Relaxed structures from a DFT study of CH3CH2CH2 adsorbed on Si/Ti-terminated Ti5Si3(0001)

They can include metastable forms and reference structures, such as a clean host or a free molecule. Learned potentials proposed many of the starting structures, and made any amorphous part.

A slab (C3H7Si36Ti54, net moment 0.6 μB), relaxed in rev-vdW-DF2 with the first 48 atoms held:
100
Lattice="12.894 0 0 -6.447 11.1665 0 0 0 25" pbc="T T F"
Si 6.447 0.807 6
Si 2.525 1.458 6
Si 10.369 1.458 6
Ti 0 1.858 6
Ti 4.838 2.793 6
Ti 8.056 2.793 6
Si 0 4.529 6
Si 3.922 5.18 6
Si 8.972 5.18 6
Ti 6.447 5.58 6
Ti -1.609 6.515 6
Ti 1.609 6.515 6
Si 6.447 8.251 6
Si -2.525 8.902 6
Si 2.525 8.902 6
Ti 0 9.303 6
Ti -4.838 10.237 6
Ti 4.838 10.237 6
Ti 4.298 0 7.276
Ti 8.596 0 7.276
Ti -2.149 3.722 7.276
Ti 2.149 3.722 7.276
Ti -4.298 7.444 7.276
Ti 4.298 7.444 7.276
Ti 1.609 0.929 8.552
Ti 11.285 0.929 8.552
Ti 6.447 1.864 8.552
Si 3.922 2.264 8.552
Si 8.972 2.264 8.552
Si 0 2.915 8.552
Ti 4.838 4.651 8.552
Ti 8.056 4.651 8.552
Ti 0 5.586 8.552
Si -2.525 5.987 8.552
Si 2.525 5.987 8.552
Si 6.447 6.637 8.552
Ti -1.609 8.373 8.552
Ti 1.609 8.373 8.552
Ti 6.447 9.308 8.552
Si -3.922 9.709 8.552
Si 3.922 9.709 8.552
Si 0 10.36 8.552
Ti 4.298 0 9.829
Ti 8.596 0 9.829
Ti -2.149 3.722 9.829
Ti 2.149 3.722 9.829
Ti -4.298 7.444 9.829
Ti 4.298 7.444 9.829
Ti 4.873 2.817 11.04
Ti 8.022 2.817 11.041
Ti 6.447 5.545 11.032
Si 6.447 0.778 11.131
Si 2.567 1.482 11.12
Si 10.327 1.482 11.12
Ti 0 1.828 11.08
Si 0 4.5 11.085
Si 3.894 5.197 11.106
Si 8.999 5.197 11.106
Ti -1.581 6.531 11.086
Ti 1.58 6.53 11.085
Si 6.447 8.201 11.121
Si -2.551 8.915 11.086
Si 2.55 8.914 11.086
Ti 0 9.271 11.086
Ti -4.864 10.25 11.082
Ti 4.864 10.251 11.084
Ti -2.127 3.754 12.54
Ti 2.126 3.753 12.54
Ti -4.256 7.439 12.542
Ti 4.257 7.441 12.541
Ti -2.135 11.128 12.536
Ti 2.136 11.127 12.536
Ti 1.588 0.911 13.465
Ti 11.304 0.913 13.469
Ti 6.445 1.965 13.536
Ti 4.908 4.59 13.476
Ti 7.985 4.587 13.478
Ti 0.001 5.57 13.474
Si 6.447 6.659 13.544
Ti -1.619 8.376 13.471
Ti 1.62 8.377 13.471
Ti 6.448 9.321 13.477
Si 3.892 2.243 13.556
Si 9.001 2.242 13.56
Si 0 2.876 13.693
Si -2.502 5.994 13.708
Si 2.505 5.993 13.706
Si -3.951 9.72 13.692
Si 3.953 9.721 13.694
Si 0.001 10.331 13.696
C 6.448 3.708 15.089
H 6.276 1.46 15.448
H 5.57 4.335 15.435
H 7.321 4.329 15.452
C 6.436 2.454 15.991
H 7.425 2.323 16.452
H 4.35 2.592 16.585
C 5.337 2.464 17.055
H 5.326 1.522 17.621
H 5.5 3.291 17.761

A slab (C3H7Si36Ti54, net moment 3.8 μB), relaxed in rev-vdW-DF2 with the first 48 atoms held:
100
Lattice="12.894 0 0 -6.447 11.1665 0 0 0 25" pbc="T T F"
Si 6.447 0.807 6
Si 2.525 1.458 6
Si 10.369 1.458 6
Ti 0 1.858 6
Ti 4.838 2.793 6
Ti 8.056 2.793 6
Si 0 4.529 6
Si 3.922 5.18 6
Si 8.972 5.18 6
Ti 6.447 5.58 6
Ti -1.609 6.515 6
Ti 1.609 6.515 6
Si 6.447 8.251 6
Si -2.525 8.902 6
Si 2.525 8.902 6
Ti 0 9.303 6
Ti -4.838 10.237 6
Ti 4.838 10.237 6
Ti 4.298 0 7.276
Ti 8.596 0 7.276
Ti -2.149 3.722 7.276
Ti 2.149 3.722 7.276
Ti -4.298 7.444 7.276
Ti 4.298 7.444 7.276
Ti 1.609 0.929 8.552
Ti 11.285 0.929 8.552
Ti 6.447 1.864 8.552
Si 3.922 2.264 8.552
Si 8.972 2.264 8.552
Si 0 2.915 8.552
Ti 4.838 4.651 8.552
Ti 8.056 4.651 8.552
Ti 0 5.586 8.552
Si -2.525 5.987 8.552
Si 2.525 5.987 8.552
Si 6.447 6.637 8.552
Ti -1.609 8.373 8.552
Ti 1.609 8.373 8.552
Ti 6.447 9.308 8.552
Si -3.922 9.709 8.552
Si 3.922 9.709 8.552
Si 0 10.36 8.552
Ti 4.298 0 9.829
Ti 8.596 0 9.829
Ti -2.149 3.722 9.829
Ti 2.149 3.722 9.829
Ti -4.298 7.444 9.829
Ti 4.298 7.444 9.829
Ti -0.004 1.817 11.043
Ti -4.876 10.257 11.04
Ti 4.869 10.256 11.032
Si 6.449 0.779 11.086
Si 2.549 1.472 11.131
Si 10.34 1.474 11.106
Ti 4.865 2.809 11.086
Ti 8.029 2.811 11.085
Si 0 4.481 11.12
Si 3.898 5.196 11.087
Si 8.997 5.194 11.086
Ti 6.448 5.549 11.087
Ti -1.583 6.53 11.08
Ti 1.585 6.532 11.081
Si 6.446 8.22 11.105
Si -2.567 8.927 11.12
Si 2.569 8.927 11.121
Ti 0.002 9.274 11.083
Ti 4.325 0.031 12.536
Ti 8.579 0.037 12.542
Ti 2.189 3.728 12.536
Ti 10.709 3.725 12.54
Ti 4.325 7.413 12.541
Ti 8.578 7.409 12.54
Ti 1.525 0.878 13.537
Ti 11.377 0.899 13.477
Ti 6.451 1.858 13.471
Ti 4.831 4.658 13.472
Ti 8.069 4.659 13.474
Ti 0.005 5.612 13.468
Ti -1.584 8.364 13.465
Ti 1.598 8.367 13.476
Ti 6.465 9.4 13.478
Si 3.903 9.699 13.545
Si 0.005 2.952 13.562
Si -3.888 9.694 13.556
Si 3.947 2.279 13.697
Si 8.957 2.279 13.706
Si -2.492 6.006 13.69
Si 2.502 6.006 13.688
Si 6.452 6.616 13.711
Si 0.005 10.329 13.693
C 0.013 0.009 15.089
H 6.354 10.103 15.436
H 11.932 0.455 15.452
H 2.046 0.985 15.451
C 1.104 0.626 15.992
H 0.721 1.549 16.452
H -4.417 9.918 16.59
C -4.802 10.838 17.057
H 2.465 0.135 17.623
H -5.6 10.564 17.762
